Relaxed surfaces of ZrN (Fm-3m)

Miller indices refer to the conventional cell with roughly a = 4.6 Å. A slab's termination, or an adsorbate's site, needn't be the most stable one. Unless it was free, the lattice is the bulk crystal's, which may come from another functional.

A (100) slab with O added as an adsorbate (16 N, 1 O and 16 Zr atoms), relaxed in RPBE with the first 16 atoms held:
33
Lattice="6.5316 0 0 0 6.5316 0 0 0 21.9278" pbc="T T F"
N 1.633 1.633 6.203
N 4.899 1.633 6.203
N 1.633 4.899 6.203
N 4.899 4.899 6.203
Zr 0 0 6.367
Zr 3.266 0 6.367
Zr 0 3.266 6.367
Zr 3.266 3.266 6.367
N 0 0 8.529
N 3.266 0 8.529
N 0 3.266 8.529
N 3.266 3.266 8.529
Zr 1.633 1.633 8.583
Zr 4.899 1.633 8.583
Zr 1.633 4.899 8.583
Zr 4.899 4.899 8.583
Zr 0.036 0.036 10.822
Zr 3.229 0.036 10.822
Zr 0.036 3.229 10.822
Zr 3.229 3.229 10.822
N 1.632 1.632 10.894
N 4.898 1.633 10.923
N 1.633 4.898 10.923
N 4.9 4.9 10.971
Zr 4.898 1.634 13.065
N 3.294 3.294 13.148
N 6.505 3.293 13.149
Zr 1.634 4.898 13.065
Zr 4.899 4.899 13.07
N 3.293 6.505 13.149
N 6.506 6.506 13.151
Zr 1.633 1.633 13.665
O 1.639 1.639 15.449

A (100) slab with O added as an adsorbate (16 N, 1 O and 16 Zr atoms), relaxed in RPBE with the first 16 atoms held:
33
Lattice="6.5316 0 0 0 6.5316 0 0 0 21.9278" pbc="T T F"
N 1.633 1.633 6.203
N 4.899 1.633 6.203
N 1.633 4.899 6.203
N 4.899 4.899 6.203
Zr 0 0 6.367
Zr 3.266 0 6.367
Zr 0 3.266 6.367
Zr 3.266 3.266 6.367
N 0 0 8.529
N 3.266 0 8.529
N 0 3.266 8.529
N 3.266 3.266 8.529
Zr 1.633 1.633 8.583
Zr 4.899 1.633 8.583
Zr 1.633 4.899 8.583
Zr 4.899 4.899 8.583
Zr 0 0.043 10.81
Zr 3.266 0.057 10.832
Zr 0 3.222 10.811
Zr 3.266 3.21 10.832
N 1.654 4.899 10.909
N 4.878 4.899 10.909
N 1.635 1.633 11.005
N 4.896 1.633 11.005
N 0 3.431 12.99
Zr 1.632 4.898 13.022
Zr 4.9 4.898 13.022
N 0 6.364 12.991
N 3.266 0.01 13.242
N 3.266 3.254 13.244
Zr 1.515 1.632 13.356
Zr 5.017 1.632 13.356
O 0 1.632 14.753

A (100) slab (16 N and 16 Zr atoms), relaxed in RPBE with the first 16 atoms held:
32
Lattice="6.5316 0 0 0 6.5316 0 0 0 21.9278" pbc="T T F"
N 1.633 1.633 6.203
N 4.899 1.633 6.203
N 1.633 4.899 6.203
N 4.899 4.899 6.203
Zr 0 0 6.367
Zr 3.266 0 6.367
Zr 0 3.266 6.367
Zr 3.266 3.266 6.367
N 0 0 8.529
N 3.266 0 8.529
N 0 3.266 8.529
N 3.266 3.266 8.529
Zr 1.633 1.633 8.583
Zr 4.899 1.633 8.583
Zr 1.633 4.899 8.583
Zr 4.899 4.899 8.583
Zr 3.267 3.267 10.834
Zr 6.53 3.267 10.834
Zr 3.267 6.53 10.834
Zr 6.53 6.53 10.834
N 1.632 1.632 10.9
N 4.898 1.633 10.894
N 1.633 4.898 10.894
N 4.9 4.9 10.897
Zr 1.633 1.633 13.052
Zr 4.898 1.634 13.051
Zr 1.634 4.898 13.051
Zr 4.899 4.899 13.053
N 0.001 0.001 13.213
N 3.266 0 13.211
N 0 3.266 13.211
N 3.267 3.267 13.21
